Relaxed structures: I4/mmm VNi3(112) on P-3m1 SnS2(0001)

4 cells of VNi3(112) on 7 of SnS2(0001), with [02-1] along [5-4-10]; the film is strained by −1.6% and −2.9% in the plane and +1.5% along its normal. The learned potential PET-MAD placed the film on the substrate, for up to three pairs of terminations. DFT then relaxed up to 6 Å on each side of the interface, with the rest of the substrate held and the rest of the film rigid, and the same atoms of each slab alone.

The interface (72 Ni, 56 S, 28 Sn and 24 V atoms), relaxed in r2SCAN+rVV10:
180
Lattice="-1.832 9.5192 0 -7.3279 -6.3461 0 0 0 48" pbc="T T F"
S -7.326 -2.113 7.216
S -3.662 -2.113 7.216
S -5.494 1.06 7.216
S -1.83 1.06 7.216
S -7.326 4.234 7.216
S -3.662 4.234 7.216
S -1.83 7.407 7.216
Sn -7.326 -6.343 8.68
Sn -5.494 -3.17 8.68
Sn -7.326 0.003 8.68
Sn -3.662 0.003 8.68
Sn -5.494 3.176 8.68
Sn -1.83 3.176 8.68
Sn -3.662 6.349 8.68
S -7.328 -4.228 10.144
S -5.496 -1.055 10.144
S -1.832 -1.055 10.144
S -7.328 2.118 10.144
S -3.664 2.118 10.144
S -5.496 5.292 10.144
S -1.832 5.292 10.144
S -7.328 -2.115 13.141
S -3.664 -2.115 13.141
S -5.496 1.058 13.141
S -1.832 1.058 13.141
S -7.328 4.231 13.141
S -3.664 4.231 13.141
S -1.832 7.404 13.141
Sn -5.496 -3.173 14.605
Sn -7.328 0 14.605
Sn -3.664 0 14.605
Sn 0 0 14.605
Sn -5.496 3.173 14.605
Sn -1.832 3.173 14.605
Sn -3.664 6.346 14.605
S -7.328 -4.231 16.068
S -5.496 -1.058 16.068
S -1.832 -1.058 16.068
S -7.328 2.115 16.068
S -3.664 2.115 16.068
S -5.496 5.289 16.068
S -1.832 5.289 16.068
S -7.328 -2.115 19.069
S -3.664 -2.115 19.069
S -5.496 1.058 19.069
S -1.832 1.058 19.069
S -7.328 4.231 19.069
S -3.664 4.231 19.069
S -1.832 7.404 19.069
Sn -5.496 -3.173 20.533
Sn -7.328 0 20.533
Sn -3.664 0 20.533
Sn 0 0 20.533
Sn -5.496 3.173 20.533
Sn -1.832 3.173 20.533
Sn -3.664 6.346 20.533
S -7.328 -4.231 21.996
S -5.496 -1.058 21.996
S -1.832 -1.058 21.996
S -7.328 2.115 21.996
S -3.664 2.115 21.996
S -5.496 5.289 21.996
S -1.832 5.289 21.996
S -1.85 1.075 24.73
S -7.351 4.291 24.765
S -1.776 7.418 24.809
S -3.684 4.263 24.861
S -7.322 -2.054 25.03
S -3.654 -2.092 24.985
S -5.501 1.098 24.963
Sn -0.019 0.048 26.183
Sn -1.89 3.12 26.288
Sn -5.564 3.279 26.321
Sn -3.569 6.377 26.302
Sn -5.486 -3.218 26.406
Sn -3.606 0.084 26.37
Sn -7.338 0.089 26.453
S -1.849 4.876 28.823
S -7.445 -4.147 28.93
S -1.814 -1.2 28.91
S -5.454 -1.024 28.865
S -4.084 2.241 28.925
S -5.048 5.457 28.878
S -7.714 2.214 28.984
V -3.574 4.251 30.149
Ni -1.202 3.515 30.397
Ni -4.022 6.712 30.419
V -4.858 0.417 30.459
V -2.077 8.285 30.479
Ni -4.469 -2.012 30.638
V -6.217 -3.596 30.681
Ni -6.712 -1.225 30.688
Ni -2.655 -0.42 30.696
Ni -7.134 1.122 30.71
Ni -0.748 1.096 30.683
Ni -5.354 2.734 30.716
Ni -7.605 3.529 30.704
Ni -1.701 5.918 30.656
Ni -3.02 1.934 30.776
Ni -5.853 5.13 30.77
Ni -7.663 -3.881 32.649
V -8.127 -1.524 32.645
Ni -2.607 3.271 32.64
Ni -3.13 5.625 32.557
Ni -3.542 7.973 32.642
Ni -5.82 -2.283 32.708
Ni -4 -0.71 32.658
Ni -6.275 0.075 32.681
Ni -8.596 0.841 32.675
V -2.153 0.848 32.715
Ni -4.436 1.673 32.713
V -6.742 2.439 32.716
Ni -9.041 3.228 32.678
Ni -4.91 4.023 32.702
Ni -7.22 4.823 32.723
V -5.372 6.426 32.688
V -6.764 -4.981 34.734
Ni -4.918 -3.388 34.737
Ni -7.215 -2.598 34.721
Ni -3.087 -1.798 34.717
V -5.379 -1.01 34.737
Ni -7.669 -0.221 34.718
Ni -1.252 -0.229 34.731
Ni -3.55 0.571 34.738
Ni -5.836 1.364 34.735
Ni -8.135 2.158 34.728
Ni -1.716 2.17 34.72
V -3.997 2.955 34.707
Ni -6.294 3.749 34.747
Ni -2.185 4.552 34.7
Ni -4.46 5.335 34.715
V -2.643 6.904 34.683
Ni -6.306 -3.685 36.774
Ni -4.475 -2.103 36.779
Ni -6.766 -1.309 36.779
V -2.644 -0.516 36.764
Ni -4.932 0.282 36.774
V -7.224 1.071 36.764
Ni -0.812 1.07 36.779
Ni -3.101 1.863 36.779
Ni -5.392 2.657 36.779
Ni -7.681 3.45 36.779
V -1.271 3.45 36.764
Ni -3.558 4.248 36.774
V -5.851 5.037 36.764
Ni -1.727 5.83 36.779
Ni -4.018 6.623 36.779
Ni -2.184 8.214 36.774
Ni -7.696 -3.98 38.801
Ni -8.15 -1.603 38.841
Ni -4.024 -0.81 38.801
Ni -6.322 -0.014 38.801
Ni -8.604 0.776 38.801
Ni -2.196 0.777 38.841
Ni -6.776 2.363 38.841
Ni -2.65 3.156 38.801
Ni -4.948 3.953 38.801
Ni -7.23 4.743 38.801
Ni -5.402 6.33 38.841
Ni -3.574 7.919 38.801
V -5.856 -2.383 38.856
V -4.482 1.583 38.856
V -9.062 3.17 38.856
V -3.108 5.55 38.856
Ni -4.962 -3.456 40.837
Ni -7.222 -2.672 40.837
V -3.12 -1.891 40.799
V -7.7 -0.305 40.799
Ni -1.268 -0.292 40.837
Ni -3.588 0.51 40.837
Ni -5.848 1.294 40.837
Ni -8.168 2.097 40.837
V -1.746 2.075 40.799
V -6.326 3.662 40.799
Ni -2.214 4.476 40.837
Ni -4.474 5.261 40.837
Ni -6.779 -5.048 40.865
Ni -5.405 -1.081 40.865
Ni -4.031 2.885 40.865
Ni -2.657 6.851 40.865

The strained slab of I4/mmm VNi3(112) alone (72 Ni and 24 V atoms), relaxed in r2SCAN+rVV10:
96
Lattice="-1.832 9.5192 0 -7.3279 -6.3461 0 0 0 24" pbc="T T F"
Ni -2.625 -0.438 6.844
Ni -7.205 1.148 6.844
Ni -1.251 3.528 6.844
Ni -5.831 5.114 6.844
V -6.286 -3.605 6.933
Ni -4.436 -2.048 6.898
Ni -6.778 -1.237 6.898
V -4.912 0.362 6.933
Ni -0.824 1.143 6.898
Ni -3.062 1.918 6.898
Ni -5.404 2.73 6.898
Ni -7.641 3.505 6.898
V -3.538 4.328 6.933
Ni -1.687 5.885 6.898
Ni -4.03 6.696 6.898
V -2.164 8.294 6.933
Ni -7.669 -3.889 8.938
Ni -5.836 -2.303 8.902
V -8.133 -1.532 8.862
Ni -4.002 -0.717 8.938
Ni -6.295 0.077 8.938
V -2.179 0.848 8.862
Ni -8.582 0.87 8.938
Ni -4.462 1.663 8.902
V -6.759 2.435 8.862
Ni -9.042 3.249 8.902
Ni -2.628 3.249 8.938
Ni -4.921 4.043 8.938
Ni -7.208 4.836 8.938
Ni -3.088 5.629 8.902
V -5.385 6.401 8.862
Ni -3.547 8.01 8.938
V -6.761 -4.976 10.987
Ni -4.929 -3.389 10.964
Ni -7.22 -2.596 10.964
Ni -3.099 -1.808 10.976
V -5.387 -1.01 10.987
Ni -7.679 -0.221 10.976
Ni -1.266 -0.216 10.964
Ni -3.555 0.577 10.964
Ni -5.846 1.371 10.964
Ni -8.135 2.164 10.964
Ni -1.725 2.158 10.976
V -4.013 2.957 10.987
Ni -6.305 3.745 10.976
Ni -2.181 4.544 10.964
Ni -4.472 5.337 10.964
V -2.639 6.923 10.987
Ni -6.315 -3.688 13.016
Ni -4.484 -2.106 13.021
Ni -6.775 -1.313 13.021
V -2.654 -0.519 13.006
Ni -4.941 0.278 13.016
V -7.234 1.067 13.006
Ni -0.821 1.067 13.021
Ni -3.11 1.86 13.021
Ni -5.401 2.654 13.021
Ni -7.69 3.447 13.021
V -1.28 3.447 13.006
Ni -3.567 4.245 13.016
V -5.86 5.034 13.006
Ni -1.736 5.826 13.021
Ni -4.027 6.62 13.021
Ni -2.193 8.211 13.016
Ni -7.705 -3.983 15.043
Ni -4.033 -0.813 15.043
Ni -6.332 -0.017 15.043
Ni -8.613 0.773 15.043
Ni -2.659 3.153 15.043
Ni -4.958 3.949 15.043
Ni -7.239 4.739 15.043
Ni -3.584 7.916 15.043
V -5.865 -2.386 15.098
Ni -8.159 -1.606 15.083
Ni -2.205 0.773 15.083
V -4.491 1.58 15.098
Ni -6.785 2.36 15.083
V -9.071 3.167 15.098
V -3.117 5.547 15.098
Ni -5.411 6.326 15.083
V -3.13 -1.894 17.041
V -7.709 -0.308 17.041
V -1.755 2.072 17.041
V -6.335 3.658 17.041
Ni -6.788 -5.051 17.107
Ni -4.971 -3.459 17.079
Ni -7.231 -2.675 17.079
Ni -5.414 -1.085 17.107
Ni -1.278 -0.295 17.079
Ni -3.597 0.507 17.079
Ni -5.857 1.291 17.079
Ni -8.177 2.094 17.079
Ni -4.04 2.882 17.107
Ni -2.223 4.473 17.079
Ni -4.484 5.258 17.079
Ni -2.666 6.848 17.107
